Relaxed surfaces of Zr3InN2 (P63/mmc)

Miller indices refer to the conventional cell with roughly a = 3.3 Å, c = 20.2 Å. A slab's termination, or an adsorbate's site, needn't be the most stable one. Unless it was free, the lattice is the bulk crystal's, which may come from another functional.

A (10-10) slab (8 In, 16 N and 24 Zr atoms), relaxed in r2SCAN with the first 24 atoms held:
48
Lattice="3.2589 0 0 0 20.3632 0 0 0 29.1114" pbc="T T F"
N 1.629 1.309 12.204
N 1.629 8.873 12.204
Zr 1.629 12.785 12.204
Zr 1.629 17.76 12.204
Zr 0 0 13.145
In 0 5.091 13.145
Zr 0 10.182 13.145
In 0 15.272 13.145
Zr 1.629 2.603 14.085
Zr 1.629 7.578 14.085
N 1.629 11.491 14.085
N 1.629 19.054 14.085
N 0 1.309 15.026
N 0 8.873 15.026
Zr 0 12.785 15.026
Zr 0 17.76 15.026
Zr 1.629 0 15.967
In 1.629 5.091 15.967
Zr 1.629 10.182 15.967
In 1.629 15.272 15.967
Zr 0 2.603 16.908
Zr 0 7.578 16.908
N 0 11.491 16.908
N 0 19.054 16.908
In 0 5.091 7.62
Zr 1.629 2.52 8.606
Zr 1.629 7.661 8.606
N 0 1.223 9.34
N 0 8.959 9.34
In 1.629 5.091 10.319
Zr 1.629 0.048 10.428
Zr 1.629 10.133 10.428
Zr 0 2.627 11.252
Zr 0 7.554 11.252
N 0 11.568 11.267
N 0 18.977 11.267
N 1.629 1.387 17.845
N 1.629 8.795 17.845
Zr 1.629 12.809 17.859
Zr 1.629 17.736 17.859
Zr 0 10.23 18.683
Zr 0 20.315 18.683
In 0 15.272 18.792
N 1.629 11.405 19.772
N 1.629 19.14 19.772
Zr 0 12.702 20.505
Zr 0 17.843 20.505
In 1.629 15.272 21.491

A (10-11) slab (8 In, 16 N and 24 Zr atoms), relaxed in r2SCAN with the first 25 atoms held:
48
Lattice="3.2589 0 0 1.6294 20.5578 0 0 0 29.1022" pbc="T T F"
In 1.629 14.74 11.693
N 3.259 10.865 12.106
Zr 1.629 19.783 12.392
N 1.629 8.143 12.678
In 3.259 4.268 13.091
N 3.259 18.357 13.144
Zr 1.629 12.018 13.216
Zr 1.629 1.675 13.681
Zr 3.259 9.31 13.79
Zr 1.629 16.946 13.899
N 3.259 0.263 14.436
Zr 1.629 6.602 14.364
In 3.259 14.353 14.489
N 1.629 10.478 14.902
Zr 3.259 19.395 15.188
N 3.259 7.755 15.474
In 1.629 3.88 15.887
N 1.629 17.97 15.94
Zr 3.259 11.631 16.011
Zr 3.259 1.287 16.477
Zr 1.629 8.923 16.586
Zr 3.259 16.558 16.694
Zr 3.259 6.215 17.16
N 3.259 20.434 17.231
In 1.629 13.965 17.284
In 3.259 5.034 7.606
Zr 1.629 2.366 8.237
N 3.259 0.989 8.779
Zr 1.629 7.429 8.938
Zr 3.259 20.245 9.698
N 3.259 8.607 9.841
In 1.629 4.658 10.289
N 1.629 18.706 10.323
Zr 3.259 2.094 10.88
Zr 1.629 9.625 11.08
Zr 3.259 17.435 11.111
Zr 3.259 6.962 11.55
N 1.629 0.662 11.652
N 3.259 10.093 17.685
Zr 1.629 18.958 17.876
N 1.629 7.275 18.249
N 3.259 17.655 18.793
Zr 1.629 11.283 18.852
Zr 3.259 8.58 19.252
Zr 1.629 16.274 19.339
In 3.259 13.731 20.162
N 1.629 9.569 20.499
Zr 3.259 10.736 21.329

A (0001) slab (2 In, 4 N and 6 Zr atoms), relaxed in r2SCAN with the first 5 atoms held:
12
Lattice="3.2589 0 0 -1.6294 2.8223 0 0 0 32.8757" pbc="T T F"
Zr 0 0 12.591
N 0 1.882 13.9
Zr 1.629 0.941 15.194
In 0 0 17.682
Zr 1.629 0.941 20.169
In 0 0 7.474
Zr 0 1.882 9.955
N 1.629 0.941 11.285
N 0 1.882 21.463
Zr 0 0 22.78
N 1.629 0.941 24.063
Zr 0 1.882 25.385

A (20-21) slab (16 In, 32 N and 48 Zr atoms), relaxed in r2SCAN with the first 57 atoms held:
96
Lattice="3.2589 0 0 1.6294 40.824 0 0 0 30.0788" pbc="T T F"
N 3.259 11.203 11.696
In 1.629 25.198 11.723
N 1.629 0.981 11.931
Zr 1.629 30.277 12.075
N 3.259 18.748 12.219
In 1.629 35.355 12.427
N 1.629 8.526 12.454
Zr 3.259 22.651 12.49
Zr 1.629 12.429 12.724
Zr 3.259 27.614 12.834
Zr 1.629 40.434 12.779
In 3.259 4.688 13.131
Zr 1.629 17.392 13.068
N 3.259 31.517 13.104
N 1.629 21.295 13.339
Zr 3.259 9.767 13.483
N 3.259 39.063 13.627
In 3.259 14.846 13.835
Zr 1.629 2.142 13.898
N 1.629 28.841 13.862
Zr 1.629 32.744 14.132
Zr 1.629 7.105 14.242
Zr 3.259 19.924 14.187
N 1.629 11.008 14.512
In 3.259 25.003 14.539
Zr 1.629 37.707 14.476
N 3.259 0.786 14.747
Zr 3.259 30.081 14.891
N 1.629 18.553 15.035
In 3.259 35.16 15.243
N 3.259 8.331 15.27
Zr 1.629 22.456 15.305
Zr 3.259 12.234 15.54
Zr 1.629 27.419 15.649
Zr 3.259 40.239 15.595
In 1.629 4.493 15.947
Zr 3.259 17.197 15.884
N 1.629 31.322 15.92
N 3.259 21.1 16.154
Zr 1.629 9.572 16.299
N 1.629 38.868 16.443
Zr 3.259 1.947 16.713
In 1.629 14.651 16.65
N 3.259 28.646 16.677
Zr 3.259 32.548 16.948
Zr 1.629 19.729 17.002
Zr 3.259 6.91 17.057
N 3.259 10.813 17.328
Zr 3.259 37.511 17.292
In 1.629 24.808 17.354
N 1.629 0.59 17.562
Zr 1.629 29.886 17.706
N 3.259 18.358 17.85
N 1.629 8.136 18.085
Zr 3.259 22.261 18.121
In 1.629 34.965 18.058
Zr 1.629 12.039 18.356
In 3.259 5.072 7.605
Zr 1.629 2.454 8.416
Zr 1.629 7.549 8.775
N 3.259 1.117 9.05
In 3.259 25.388 9.022
N 3.259 8.789 9.593
Zr 1.63 22.767 9.832
Zr 3.259 40.703 10.054
Zr 1.629 27.875 10.18
In 1.629 4.88 10.311
N 3.259 21.423 10.463
Zr 1.629 9.882 10.764
N 1.629 39.216 10.787
N 3.259 29.142 10.962
Zr 3.259 2.364 11.073
Zr 3.259 7.262 11.412
Zr 1.629 20.178 11.472
Zr 3.259 38.001 11.663
Zr 1.629 39.988 18.306
Zr 3.259 27.31 18.452
Zr 1.629 16.976 18.709
N 3.259 31.147 18.723
Zr 3.259 9.449 19.023
N 1.63 20.986 18.973
N 3.259 38.752 19.309
In 3.259 14.447 19.457
N 1.629 28.399 19.489
Zr 3.259 19.495 19.708
Zr 1.629 32.415 19.811
Zr 1.629 37.413 19.948
N 1.63 10.542 20.195
Zr 3.259 29.766 20.403
N 1.629 18.251 20.712
In 3.259 34.943 20.95
Zr 3.259 11.786 21.004
Zr 3.259 16.903 21.35
N 1.63 30.831 21.581
In 1.629 14.279 22.161
Zr 3.259 32.053 22.324

A (10-12) slab (8 In, 16 N and 24 Zr atoms), relaxed in r2SCAN:
48
Lattice="3.2589 0 0 0 21.131 0 0 0 28.1763" pbc="T T F"
Zr 1.629 7.009 7.752
In 1.629 3.971 8.542
N 0 8.046 8.714
Zr 0 1.389 9.071
N 1.629 21.095 9.442
Zr 1.629 8.858 10.078
Zr 0 6.191 10.184
Zr 0 19.695 10.175
N 1.629 18.094 10.569
Zr 0 16.73 11.144
N 0 9.988 11.236
In 1.629 14.009 11.27
In 0 3.419 11.4
N 1.629 7.217 11.494
Zr 1.629 0.817 11.664
N 0 20.4 12.212
Zr 1.629 10.98 12.327
Zr 0 8.228 12.768
Zr 1.629 18.89 12.804
Zr 1.629 5.531 12.985
N 0 17.335 13.222
N 1.629 9.391 13.878
In 0 13.175 13.948
Zr 1.629 15.836 13.867
In 1.629 2.679 14.228
Zr 0 0.017 14.31
N 0 6.463 14.299
N 1.629 19.65 14.954
Zr 0 10.323 15.191
Zr 1.629 7.626 15.408
Zr 0 18.094 15.372
Zr 0 4.874 15.849
N 1.629 16.584 15.965
Zr 0 15.037 16.512
N 0 8.637 16.683
In 1.629 12.435 16.776
In 0 1.845 16.906
N 1.629 5.866 16.941
Zr 1.629 20.255 17.032
N 0 18.891 17.607
Zr 1.629 9.662 17.992
Zr 1.629 17.29 18.002
Zr 0 6.996 18.098
N 0 15.89 18.735
Zr 1.629 14.465 19.106
N 1.629 7.808 19.463
In 0 11.883 19.634
Zr 0 8.845 20.424

A (20-23) slab (16 In, 32 N and 48 Zr atoms), relaxed in r2SCAN with the first 51 atoms held:
96
Lattice="3.2589 0 0 1.6294 41.5971 0 0 0 29.461" pbc="T T F"
Zr 3.259 17.005 11.921
Zr 1.629 40.448 11.99
Zr 1.629 22.294 12.06
In 1.629 14.378 12.336
Zr 1.629 32.646 12.29
N 3.259 10.484 12.487
N 3.259 38.975 12.645
N 3.259 20.836 12.717
Zr 3.259 29.905 12.681
N 1.629 7.729 12.875
In 3.259 3.835 13.026
Zr 1.629 27.165 13.072
Zr 1.629 37.516 13.302
Zr 1.629 1.208 13.441
Zr 1.629 19.362 13.372
Zr 1.629 11.56 13.671
In 3.259 34.89 13.717
N 1.629 30.995 13.869
N 3.259 17.889 14.026
Zr 3.259 8.82 14.063
N 1.629 41.347 14.099
N 3.259 28.241 14.257
In 1.629 24.347 14.408
Zr 1.629 6.079 14.454
Zr 1.629 16.431 14.684
Zr 3.259 21.72 14.823
Zr 3.259 39.874 14.753
In 3.259 13.804 15.099
Zr 3.259 32.071 15.053
N 1.629 9.91 15.25
Zr 1.629 29.331 15.444
N 1.629 38.401 15.408
N 1.629 20.261 15.48
N 3.259 7.155 15.638
In 1.629 3.261 15.79
Zr 3.259 26.591 15.835
Zr 3.259 18.788 16.135
Zr 3.259 36.942 16.066
Zr 3.259 0.634 16.204
Zr 3.259 10.985 16.435
In 1.629 34.315 16.48
N 3.259 30.421 16.632
Zr 1.629 8.245 16.826
N 1.629 17.315 16.79
N 3.259 40.772 16.862
N 1.629 27.666 17.02
Zr 3.259 5.505 17.217
In 3.259 23.772 17.171
Zr 3.259 15.856 17.447
Zr 1.629 39.299 17.517
Zr 1.629 21.145 17.586
In 3.259 4.975 7.602
Zr 1.629 28.405 7.814
Zr 1.629 2.273 8.053
N 3.259 0.863 8.501
N 3.259 29.52 8.723
In 1.629 25.334 8.776
Zr 1.629 7.271 9.094
Zr 3.259 41.101 9.331
Zr 3.259 22.726 9.437
N 1.629 39.526 9.847
N 1.629 21.315 9.896
Zr 1.629 30.419 10.027
N 3.259 8.385 10.075
In 1.629 4.418 10.255
Zr 3.259 27.707 10.252
Zr 3.259 38.209 10.545
Zr 3.259 1.821 10.673
Zr 3.259 19.949 10.721
In 1.629 35.516 10.91
N 1.629 18.377 11.243
N 3.259 31.59 11.163
N 1.629 0.339 11.349
Zr 1.629 9.316 11.38
N 1.629 28.818 11.5
In 3.259 24.935 11.604
Zr 3.259 6.629 11.67
In 1.629 13.215 17.902
Zr 1.629 31.543 17.874
N 3.259 9.338 18.003
Zr 3.259 28.829 18.111
N 3.259 19.776 18.264
N 3.259 37.917 18.28
N 1.629 6.489 18.376
Zr 1.629 36.49 18.695
Zr 1.629 18.201 18.785
Zr 1.629 10.443 19.249
In 3.259 33.9 19.333
N 1.629 29.741 19.416
Zr 3.259 7.722 19.466
N 3.259 16.835 19.611
Zr 1.629 15.424 20.07
Zr 3.259 30.855 20.32
In 3.259 12.814 20.728
N 1.629 8.623 20.778
Zr 3.259 9.734 21.685
